Relaxed structures from a DFT study of an adatom of O on free-standing monolayer WSe2 (2H) under 4% biaxial tension

They can include metastable forms and reference structures, such as a clean host or a free molecule. Learned potentials proposed many of the starting structures, and made any amorphous part.

A slab (OSe72W36, charge -1, net moment 1 μB), relaxed in HSE06:
109
Lattice="20.5122 0 0 -10.2561 17.7641 0 0 0 19" pbc="T T F"
Se 0.008 1.999 7.13
Se 6.838 1.974 7.148
Se 10.255 1.974 7.148
Se 17.085 2 7.131
Se 1.711 4.943 7.147
Se 5.129 4.935 7.148
Se 8.547 4.934 7.15
Se 11.964 4.936 7.149
Se 15.382 4.944 7.146
Se 6.836 7.893 7.148
Se 10.257 7.893 7.149
Se 5.122 10.849 7.148
Se 11.972 10.849 7.147
Se 6.818 13.797 7.133
Se 10.275 13.796 7.132
Se -8.521 16.772 7.13
Se -5.12 16.775 7.147
Se 1.7 16.775 7.148
Se 5.102 16.771 7.132
Se 3.42 1.976 7.152
Se 13.673 1.977 7.152
Se -1.709 4.938 7.154
Se -3.418 7.897 7.15
Se -0.001 7.897 7.15
Se 3.417 7.895 7.151
Se 13.677 7.896 7.151
Se -5.125 10.854 7.151
Se -1.709 10.855 7.152
Se 1.706 10.854 7.151
Se 8.548 10.853 7.152
Se -6.834 13.815 7.154
Se -3.417 13.814 7.15
Se -0.003 13.814 7.15
Se 3.414 13.814 7.153
Se -1.71 16.776 7.151
Se 8.547 16.778 7.204
W 0.071 0.042 8.747
W 17.025 0.042 8.747
W 8.548 14.724 8.747
W 6.838 0.001 8.764
W 10.254 0.001 8.764
W 1.705 2.972 8.76
W 5.131 2.962 8.762
W 8.546 2.96 8.763
W 11.962 2.963 8.762
W 15.388 2.974 8.76
W 18.804 2.954 8.76
W -3.423 5.926 8.764
W 0.004 5.926 8.764
W 3.42 5.921 8.764
W 6.837 5.921 8.763
W 10.256 5.921 8.763
W 13.674 5.923 8.764
W -5.126 8.882 8.765
W -1.709 8.881 8.766
W 1.707 8.882 8.765
W 5.127 8.879 8.764
W 8.547 8.877 8.762
W 11.967 8.88 8.764
W -6.836 11.837 8.764
W -3.419 11.843 8.766
W -0.001 11.842 8.766
W 3.416 11.838 8.764
W 6.827 11.839 8.76
W 10.269 11.839 8.76
W -8.55 14.807 8.76
W -5.122 14.804 8.764
W -1.71 14.801 8.765
W 1.703 14.803 8.764
W 5.13 14.806 8.76
W -6.831 17.756 8.76
W 3.412 17.757 8.76
Se 8.547 16.777 10.227
Se 0.007 1.984 10.383
Se 3.419 1.975 10.371
Se 6.837 1.975 10.378
Se 10.255 1.974 10.378
Se 13.675 1.976 10.371
Se 17.085 1.985 10.381
Se -1.709 4.933 10.373
Se 1.711 4.939 10.38
Se 5.129 4.934 10.378
Se 8.547 4.934 10.377
Se 11.964 4.935 10.378
Se 15.382 4.94 10.38
Se -3.419 7.896 10.381
Se 0 7.895 10.381
Se 3.419 7.895 10.378
Se 6.837 7.894 10.378
Se 10.256 7.894 10.377
Se 13.676 7.895 10.378
Se -5.127 10.855 10.38
Se -1.709 10.855 10.38
Se 1.708 10.855 10.38
Se 5.125 10.851 10.378
Se 8.548 10.855 10.371
Se 11.969 10.851 10.38
Se -6.838 13.818 10.373
Se -3.418 13.816 10.381
Se -0.001 13.815 10.381
Se 3.419 13.817 10.373
Se 6.832 13.805 10.379
Se 10.261 13.804 10.38
Se -8.534 16.779 10.382
Se -5.123 16.776 10.379
Se -1.71 16.778 10.378
Se 1.704 16.777 10.378
Se 5.116 16.779 10.38
O 8.547 16.778 11.87

A slab (OSe72W36, charge -2, net moment 2 μB), relaxed in HSE06:
109
Lattice="20.5122 0 0 -10.2561 17.7641 0 0 0 19" pbc="T T F"
Se 6.797 1.967 7.822
Se 10.256 1.969 7.806
Se 13.715 1.967 7.822
Se 5.099 4.911 7.812
Se 8.536 4.904 7.792
Se 11.977 4.904 7.792
Se 15.414 4.911 7.813
Se -1.699 5.059 7.772
Se 1.7 5.059 7.772
Se -3.42 7.948 7.752
Se 3.42 7.947 7.752
Se 6.831 7.865 7.764
Se 10.256 7.853 7.767
Se 13.682 7.865 7.764
Se 0 7.969 7.775
Se 8.541 10.813 7.757
Se 11.971 10.813 7.757
Se -5.115 10.857 7.752
Se -1.705 10.902 7.752
Se 1.705 10.902 7.752
Se 5.116 10.857 7.752
Se -6.804 13.776 7.776
Se -3.409 13.833 7.773
Se 3.409 13.833 7.773
Se 6.804 13.776 7.776
Se 10.256 13.759 7.796
Se 0 13.851 7.774
Se -5.145 16.772 7.83
Se -1.718 16.794 7.801
Se 1.719 16.794 7.801
Se 5.146 16.772 7.83
Se 3.326 1.95 7.908
Se 17.187 1.95 7.908
Se -8.556 16.698 7.868
Se 8.556 16.698 7.868
Se 0 1.886 8.219
W 5.097 2.944 9.449
W 8.535 2.947 9.42
W 11.978 2.947 9.42
W 15.416 2.944 9.449
W 6.827 5.909 9.399
W 10.256 5.894 9.396
W 13.686 5.909 9.399
W -3.412 6.017 9.398
W 0 6.033 9.417
W 3.413 6.017 9.398
W 8.542 8.847 9.375
W 11.97 8.847 9.375
W -5.13 8.897 9.371
W 5.13 8.897 9.371
W -1.72 8.951 9.377
W 1.72 8.951 9.376
W 6.823 11.799 9.374
W 10.256 11.773 9.378
W 13.689 11.799 9.374
W -3.411 11.857 9.377
W 0 11.875 9.379
W 3.411 11.857 9.377
W 8.501 14.694 9.419
W 12.011 14.694 9.419
W -5.104 14.772 9.41
W -1.707 14.811 9.4
W 1.708 14.811 9.4
W 5.105 14.772 9.41
W -3.423 17.756 9.433
W 0 17.762 9.417
W 3.424 17.756 9.433
W -1.761 3.245 9.508
W 1.761 3.245 9.507
W -6.851 17.649 9.495
W 6.852 17.649 9.495
W 10.256 17.407 9.622
Se 6.822 1.97 11.048
Se 10.256 1.969 11.031
Se 13.69 1.97 11.048
Se 8.539 4.928 11.017
Se 11.973 4.928 11.017
Se 5.107 4.956 11.018
Se 15.406 4.956 11.018
Se 6.83 7.889 10.995
Se 10.256 7.872 10.995
Se 13.683 7.889 10.995
Se -3.43 7.98 11.003
Se 0 8.012 11.002
Se 3.431 7.98 11.003
Se 8.539 10.808 10.99
Se 11.974 10.808 10.99
Se -5.117 10.851 10.992
Se -1.707 10.9 11
Se 1.707 10.9 11
Se 5.117 10.85 10.992
Se -6.791 13.723 11.018
Se 6.791 13.723 11.018
Se 10.256 13.711 11.006
Se -3.4 13.803 11.017
Se 0 13.829 11.011
Se 3.4 13.803 11.017
Se -1.704 16.772 11.032
Se 1.704 16.772 11.032
Se 3.358 1.95 11.058
Se 17.155 1.95 11.058
Se -1.75 5.184 11.101
Se 1.75 5.184 11.101
Se -8.442 16.529 11.133
Se 8.442 16.529 11.133
Se -5.091 16.723 11.063
Se 5.091 16.723 11.063
O 0 0.861 11.206
Se 0 2.612 11.248

A slab (OSe72W36, charge -1, net moment 1 μB), relaxed in HSE06:
109
Lattice="20.5122 0 0 -10.2561 17.7641 0 0 0 19" pbc="T T F"
Se -3.422 7.945 7.747
Se 3.418 7.914 7.745
Se 5.116 10.842 7.745
Se 8.546 10.814 7.746
Se -5.118 10.863 7.747
Se 1.705 10.883 7.749
Se 6.819 1.961 7.807
Se 10.263 1.963 7.796
Se 13.713 1.961 7.813
Se 5.117 4.906 7.797
Se 8.548 4.904 7.774
Se 11.982 4.903 7.781
Se 15.411 4.911 7.805
Se -1.709 5.047 7.764
Se 1.7 4.978 7.794
Se 0.004 7.938 7.773
Se 6.838 7.863 7.751
Se 10.263 7.856 7.755
Se 13.684 7.868 7.755
Se 11.976 10.819 7.75
Se -1.708 10.891 7.75
Se -6.811 13.789 7.766
Se -3.421 13.838 7.774
Se -0.004 13.841 7.771
Se 3.409 13.821 7.767
Se 6.811 13.773 7.771
Se 10.269 13.764 7.782
Se -5.17 16.795 7.842
Se -1.72 16.788 7.791
Se 1.717 16.785 7.796
Se 5.142 16.765 7.818
Se 17.166 1.947 7.896
Se 3.367 1.969 7.855
Se -8.568 16.73 7.871
Se 8.561 16.702 7.866
Se -0.044 1.892 8.182
W 5.116 2.939 9.435
W 8.544 2.949 9.408
W 11.98 2.944 9.411
W 15.408 2.942 9.443
W 6.843 5.907 9.385
W 10.262 5.895 9.384
W 13.685 5.911 9.391
W -3.415 6.013 9.393
W -0.002 5.993 9.412
W 3.421 5.975 9.388
W 8.548 8.849 9.365
W 11.974 8.85 9.367
W -5.132 8.9 9.366
W -1.718 8.935 9.373
W 1.723 8.925 9.371
W 5.13 8.875 9.362
W 3.413 11.842 9.372
W 6.828 11.79 9.366
W 10.259 11.779 9.37
W 13.688 11.813 9.371
W -3.415 11.856 9.375
W -0.001 11.862 9.376
W 8.521 14.69 9.41
W 12.012 14.708 9.414
W -5.128 14.78 9.409
W -1.712 14.812 9.397
W 1.707 14.801 9.396
W 5.106 14.768 9.403
W -3.416 17.761 9.426
W -0.003 17.756 9.41
W 3.424 17.75 9.426
W 1.783 3.109 9.497
W -1.786 3.238 9.505
W -6.87 17.749 9.495
W 6.841 17.651 9.486
W 10.25 17.468 9.619
Se 6.843 1.97 11.04
Se 10.261 1.967 11.023
Se 13.686 1.965 11.043
Se 8.551 4.929 11.009
Se 11.975 4.928 11.009
Se 5.129 4.951 11.007
Se 15.4 4.956 11.014
Se 3.431 7.944 10.995
Se 6.838 7.884 10.986
Se 10.261 7.873 10.986
Se 13.682 7.891 10.99
Se -3.433 7.976 11
Se 0.006 7.98 10.996
Se 5.12 10.833 10.983
Se 8.543 10.807 10.983
Se 11.975 10.811 10.984
Se -5.121 10.854 10.99
Se -1.708 10.888 10.997
Se 1.709 10.88 10.994
Se -6.802 13.735 11.023
Se 6.8 13.72 11.007
Se 10.266 13.715 11.005
Se -3.411 13.809 11.013
Se -0.003 13.819 11.007
Se 3.402 13.791 11.011
Se -5.113 16.751 11.048
Se -1.705 16.77 11.031
Se 1.703 16.765 11.026
Se 17.134 1.943 11.059
Se 3.411 1.987 11.092
Se 1.76 5.099 11.068
Se -1.758 5.176 11.1
Se 8.447 16.532 11.11
Se -8.458 16.564 11.122
Se 5.089 16.716 11.06
O -0.043 0.867 11.25
Se -0.032 2.613 11.255

A slab (OSe72W36, charge +1, net moment 1 μB), relaxed in rev-vdW-DF2:
109
Lattice="20.6193 0 0 -10.3097 17.8569 0 0 0 19" pbc="T T F"
Se 10.311 1.979 7.746
Se 5.152 4.941 7.75
Se 8.59 4.941 7.727
Se 12.031 4.941 7.727
Se 15.469 4.942 7.749
Se 6.873 7.918 7.705
Se 10.311 7.91 7.706
Se 13.748 7.918 7.706
Se -3.439 7.959 7.706
Se 0.001 7.956 7.734
Se 3.44 7.958 7.706
Se -5.145 10.91 7.702
Se -1.716 10.932 7.71
Se 1.716 10.931 7.71
Se 5.146 10.909 7.701
Se 8.588 10.886 7.699
Se 12.033 10.886 7.7
Se -6.851 13.865 7.722
Se -3.435 13.902 7.727
Se 0 13.906 7.728
Se 3.435 13.902 7.726
Se 6.852 13.865 7.72
Se 10.311 13.856 7.731
Se -1.725 16.874 7.745
Se 1.726 16.874 7.745
Se 3.407 1.986 7.806
Se 6.861 1.979 7.758
Se 13.76 1.979 7.758
Se 17.213 1.986 7.804
Se -1.72 5.006 7.752
Se 1.721 5.004 7.754
Se -8.613 16.838 7.831
Se 8.614 16.838 7.83
Se -5.184 16.881 7.789
Se 5.184 16.88 7.786
Se 0 1.925 8.111
W 5.162 8.932 9.339
W 8.592 8.909 9.337
W 12.029 8.909 9.338
W 15.459 8.932 9.339
W -3.435 11.909 9.349
W 3.436 11.909 9.348
W 6.866 11.873 9.34
W 10.31 11.858 9.34
W 13.754 11.874 9.341
W 6.878 0.003 9.396
W 13.743 0.002 9.395
W 5.151 2.963 9.407
W 8.591 2.973 9.379
W 12.03 2.973 9.379
W 15.47 2.964 9.407
W 10.31 5.938 9.355
W -3.452 6.007 9.366
W 0.001 5.991 9.39
W 3.454 6.006 9.366
W 6.879 5.951 9.359
W 13.742 5.951 9.36
W -1.727 8.958 9.351
W 1.729 8.958 9.351
W 0.001 11.915 9.353
W 8.562 14.797 9.379
W 12.058 14.798 9.382
W -5.151 14.859 9.378
W -1.718 14.885 9.369
W 1.719 14.885 9.369
W 5.152 14.859 9.377
W 0.001 17.852 9.38
W -1.807 3.126 9.469
W 1.807 3.123 9.472
W -6.888 17.849 9.46
W 6.888 17.847 9.458
W 10.31 17.642 9.597
Se 6.885 1.986 11.031
Se 10.311 1.983 11.012
Se 13.736 1.986 11.031
Se 5.169 4.984 11.006
Se 8.595 4.965 11
Se 12.026 4.965 11.001
Se 15.453 4.984 11.006
Se 6.877 7.939 10.981
Se 10.31 7.927 10.978
Se 13.743 7.939 10.982
Se -3.454 7.988 10.993
Se 0.001 7.996 10.993
Se 3.456 7.988 10.992
Se -5.151 10.902 10.98
Se -1.719 10.931 10.989
Se 1.72 10.931 10.989
Se 5.152 10.902 10.979
Se 8.589 10.879 10.975
Se 12.031 10.879 10.976
Se -6.843 13.814 11.006
Se 6.844 13.813 11.005
Se 10.309 13.805 10.998
Se -3.428 13.876 11.002
Se 0.001 13.888 10.998
Se 3.429 13.875 11.001
Se -5.13 16.839 11.035
Se 5.131 16.838 11.034
Se -1.711 16.858 11.019
Se 1.712 16.858 11.018
Se 3.449 1.997 11.085
Se 17.174 1.997 11.082
Se -1.78 5.125 11.064
Se 1.782 5.126 11.065
Se -8.497 16.67 11.091
Se 8.497 16.666 11.089
O -0.011 0.861 11.301
Se 0 2.644 11.274

A slab (OSe72W36), relaxed in rev-vdW-DF2:
109
Lattice="20.6193 0 0 -10.3097 17.8569 0 0 0 19" pbc="T T F"
Se 0.009 2.012 7.1
Se 3.44 1.986 7.126
Se 6.875 1.984 7.123
Se 10.308 1.984 7.123
Se 13.742 1.986 7.126
Se 17.174 2.013 7.1
Se -1.718 4.964 7.128
Se 1.721 4.969 7.121
Se 5.156 4.962 7.123
Se 8.591 4.96 7.126
Se 12.026 4.962 7.123
Se 15.461 4.969 7.121
Se -3.436 7.939 7.126
Se 0 7.939 7.126
Se 3.435 7.937 7.127
Se 6.873 7.935 7.123
Se 10.31 7.935 7.123
Se 13.747 7.937 7.127
Se -5.153 10.912 7.126
Se -1.718 10.912 7.129
Se 1.716 10.911 7.126
Se 5.148 10.905 7.121
Se 8.591 10.909 7.126
Se 12.034 10.905 7.121
Se -6.87 13.887 7.128
Se -3.435 13.887 7.126
Se -0.002 13.887 7.126
Se 3.432 13.886 7.128
Se 6.853 13.867 7.1
Se 10.33 13.867 7.1
Se -8.563 16.858 7.1
Se -5.146 16.863 7.121
Se -1.719 16.863 7.127
Se 1.708 16.863 7.121
Se 5.126 16.858 7.1
Se 8.591 16.865 7.174
W 0.074 0.042 8.734
W 17.109 0.043 8.734
W 8.591 14.796 8.734
W 6.874 0.001 8.76
W 10.309 0.001 8.76
W 1.714 2.987 8.754
W 5.159 2.978 8.758
W 8.591 2.975 8.76
W 12.024 2.979 8.758
W 15.468 2.987 8.754
W 18.901 2.969 8.753
W 0.005 5.956 8.76
W 3.438 5.952 8.76
W 6.872 5.953 8.76
W 10.31 5.953 8.76
W 13.744 5.952 8.76
W 17.178 5.956 8.76
W -5.153 8.929 8.762
W -1.718 8.927 8.763
W 1.717 8.929 8.762
W 5.156 8.927 8.76
W 8.591 8.924 8.758
W 12.027 8.927 8.76
W -3.437 11.905 8.763
W 0.001 11.905 8.763
W 3.436 11.899 8.76
W 6.861 11.902 8.754
W 10.321 11.902 8.754
W 13.747 11.899 8.76
W -5.15 14.883 8.76
W -1.719 14.879 8.762
W 1.713 14.883 8.76
W 5.161 14.884 8.753
W 12.022 14.885 8.753
W -6.866 17.848 8.754
W 3.429 17.848 8.754
Se 8.591 16.865 10.233
Se 0.007 1.991 10.395
Se 3.437 1.984 10.387
Se 6.873 1.985 10.396
Se 10.309 1.985 10.396
Se 13.746 1.984 10.387
Se 17.175 1.991 10.395
Se -1.718 4.956 10.389
Se 1.72 4.963 10.397
Se 5.156 4.96 10.396
Se 8.591 4.96 10.394
Se 12.027 4.96 10.396
Se 15.462 4.963 10.397
Se -3.437 7.936 10.399
Se 0 7.936 10.399
Se 3.437 7.936 10.396
Se 6.874 7.936 10.396
Se 10.309 7.936 10.396
Se 13.746 7.936 10.396
Se -5.155 10.912 10.399
Se -1.718 10.912 10.397
Se 1.718 10.912 10.399
Se 5.153 10.909 10.397
Se 8.591 10.912 10.387
Se 12.029 10.909 10.397
Se -6.877 13.891 10.389
Se -3.437 13.889 10.399
Se 0 13.889 10.399
Se 3.44 13.89 10.389
Se 6.871 13.879 10.395
Se 10.312 13.879 10.395
Se -8.582 16.868 10.395
Se -5.151 16.865 10.397
Se -1.719 16.865 10.396
Se 1.714 16.865 10.397
Se 5.145 16.868 10.395
O 8.59 16.864 11.9

A slab (OSe72W36, charge -1, net moment 1 μB), relaxed in rev-vdW-DF2:
109
Lattice="20.6193 0 0 -10.3097 17.8569 0 0 0 19" pbc="T T F"
Se 8.586 4.936 7.736
Se 12.033 4.936 7.736
Se 6.869 7.912 7.712
Se 10.31 7.906 7.712
Se 13.75 7.912 7.712
Se -3.437 7.96 7.708
Se 0 7.958 7.74
Se 3.437 7.96 7.708
Se -5.145 10.91 7.704
Se -1.715 10.935 7.711
Se 1.715 10.935 7.711
Se 5.145 10.91 7.704
Se 8.586 10.883 7.704
Se 12.033 10.883 7.704
Se -6.852 13.866 7.727
Se -3.436 13.905 7.732
Se 0 13.91 7.73
Se 3.436 13.905 7.732
Se 6.853 13.866 7.727
Se 10.31 13.853 7.735
Se 3.395 1.978 7.826
Se 6.852 1.976 7.772
Se 10.31 1.978 7.756
Se 13.768 1.976 7.772
Se 17.224 1.978 7.826
Se 5.142 4.937 7.763
Se 15.477 4.938 7.762
Se -1.716 5.008 7.756
Se 1.715 5.007 7.756
Se -8.613 16.833 7.839
Se 8.614 16.833 7.838
Se -5.187 16.88 7.795
Se -1.727 16.875 7.752
Se 1.727 16.876 7.752
Se 5.187 16.881 7.796
Se -0.001 1.921 8.134
W -5.158 8.934 9.341
W 5.158 8.934 9.341
W 8.588 8.905 9.34
W 12.031 8.905 9.34
W -3.434 11.909 9.349
W 3.434 11.909 9.349
W 6.862 11.871 9.342
W 10.31 11.856 9.343
W 13.757 11.871 9.342
W 5.144 2.962 9.421
W 8.586 2.969 9.387
W 12.033 2.969 9.387
W 15.476 2.963 9.421
W 6.874 5.945 9.366
W 10.31 5.934 9.36
W 13.745 5.945 9.366
W -3.442 6.015 9.372
W 0 5.997 9.397
W 3.441 6.015 9.372
W -1.73 8.964 9.352
W 1.73 8.963 9.352
W 0 11.92 9.352
W 8.563 14.789 9.387
W 12.057 14.789 9.388
W -5.151 14.861 9.383
W -1.717 14.885 9.372
W 1.718 14.885 9.372
W 5.151 14.861 9.383
W -3.435 17.85 9.404
W 0 17.851 9.386
W 3.435 17.851 9.404
W -1.813 3.148 9.491
W 1.812 3.146 9.491
W -6.887 17.832 9.474
W 6.888 17.832 9.474
W 10.31 17.619 9.606
Se 6.881 1.981 11.037
Se 10.31 1.98 11.017
Se 13.739 1.981 11.037
Se 5.157 4.984 11.009
Se 8.592 4.961 11.005
Se 12.027 4.962 11.005
Se 15.462 4.985 11.01
Se 6.873 7.936 10.982
Se 10.31 7.925 10.978
Se 13.746 7.936 10.982
Se -3.452 7.995 10.995
Se 0 8.006 10.993
Se 3.452 7.995 10.994
Se -5.149 10.903 10.98
Se -1.718 10.935 10.988
Se 1.718 10.935 10.987
Se 5.149 10.903 10.979
Se 8.586 10.876 10.974
Se 12.033 10.876 10.974
Se -6.842 13.81 11.008
Se 6.842 13.81 11.007
Se 10.31 13.799 11.001
Se -3.427 13.874 11.003
Se 0 13.889 11
Se 3.427 13.874 11.002
Se -5.128 16.831 11.048
Se 5.129 16.831 11.048
Se -1.71 16.854 11.023
Se 1.711 16.854 11.023
Se 3.442 1.985 11.095
Se 17.178 1.985 11.095
Se -1.775 5.141 11.08
Se 1.775 5.14 11.08
Se -8.498 16.657 11.103
Se 8.499 16.656 11.103
O -0.002 0.858 11.296
Se -0.001 2.649 11.275

A slab (OSe72W36, charge -2), relaxed in rev-vdW-DF2:
109
Lattice="20.6193 0 0 -10.3097 17.8569 0 0 0 19" pbc="T T F"
Se 6.866 7.904 7.74
Se 10.31 7.896 7.741
Se 13.754 7.904 7.739
Se -3.435 7.972 7.727
Se 3.435 7.971 7.728
Se -5.143 10.91 7.724
Se -1.715 10.947 7.732
Se 1.715 10.946 7.732
Se 5.143 10.908 7.725
Se 8.584 10.872 7.728
Se 12.036 10.873 7.728
Se -6.85 13.859 7.748
Se 6.849 13.858 7.749
Se 6.84 1.976 7.804
Se 10.309 1.979 7.787
Se 13.78 1.976 7.804
Se 5.129 4.935 7.794
Se 8.582 4.931 7.768
Se 12.038 4.931 7.768
Se 15.492 4.934 7.794
Se -1.709 5.034 7.763
Se 1.709 5.033 7.765
Se 0 7.98 7.755
Se 10.31 13.837 7.752
Se -3.436 13.908 7.756
Se -0.001 13.918 7.752
Se 3.435 13.907 7.756
Se -5.184 16.877 7.814
Se -1.729 16.88 7.781
Se 1.728 16.879 7.781
Se 5.182 16.875 7.812
Se 3.373 1.969 7.864
Se 17.247 1.966 7.865
Se -8.609 16.816 7.852
Se 8.609 16.814 7.852
Se -0.001 1.924 8.182
W 5.127 2.958 9.449
W 8.581 2.965 9.416
W 12.039 2.965 9.416
W 15.494 2.956 9.449
W 6.865 5.939 9.393
W 10.31 5.927 9.389
W 13.755 5.939 9.393
W -3.424 6.033 9.392
W 0 6.021 9.413
W 3.426 6.031 9.393
W -5.155 8.938 9.363
W 5.156 8.936 9.364
W 8.586 8.897 9.365
W 12.034 8.897 9.364
W -1.73 8.977 9.37
W 1.73 8.977 9.37
W 10.31 11.845 9.362
W -3.436 11.911 9.37
W 0 11.93 9.373
W 3.435 11.91 9.37
W 6.859 11.864 9.363
W 13.761 11.866 9.362
W 8.566 14.774 9.404
W 12.055 14.775 9.404
W -5.152 14.863 9.404
W -1.717 14.887 9.396
W 1.716 14.887 9.396
W 5.15 14.862 9.404
W -3.442 17.847 9.43
W 3.442 17.846 9.43
W -0.001 17.851 9.413
W -1.809 3.202 9.516
W 1.807 3.199 9.516
W -6.888 17.797 9.496
W 6.886 17.792 9.495
W 10.309 17.584 9.614
Se 10.31 1.98 11.044
Se 5.137 4.984 11.031
Se 8.587 4.958 11.03
Se 12.034 4.958 11.03
Se 15.484 4.984 11.029
Se 6.868 7.931 11.004
Se 10.31 7.919 11.002
Se 13.753 7.931 11.004
Se -3.448 8.008 11.015
Se 0 8.026 11.011
Se 3.447 8.007 11.015
Se -5.148 10.904 11.001
Se -1.718 10.945 11.007
Se 1.718 10.944 11.007
Se 5.148 10.904 11.001
Se 8.585 10.87 10.993
Se 12.036 10.87 10.993
Se -6.843 13.803 11.024
Se 6.843 13.803 11.023
Se 10.31 13.788 11.017
Se -3.429 13.876 11.022
Se -0.001 13.894 11.023
Se 3.428 13.875 11.022
Se -1.713 16.856 11.046
Se 1.712 16.855 11.045
Se 3.414 1.971 11.108
Se 6.868 1.979 11.062
Se 13.752 1.978 11.061
Se 17.207 1.967 11.107
Se -1.763 5.174 11.111
Se 1.763 5.172 11.111
Se -8.502 16.635 11.123
Se 8.501 16.634 11.122
Se -5.128 16.824 11.075
Se 5.126 16.822 11.076
O -0.001 0.848 11.255
Se -0.002 2.662 11.276
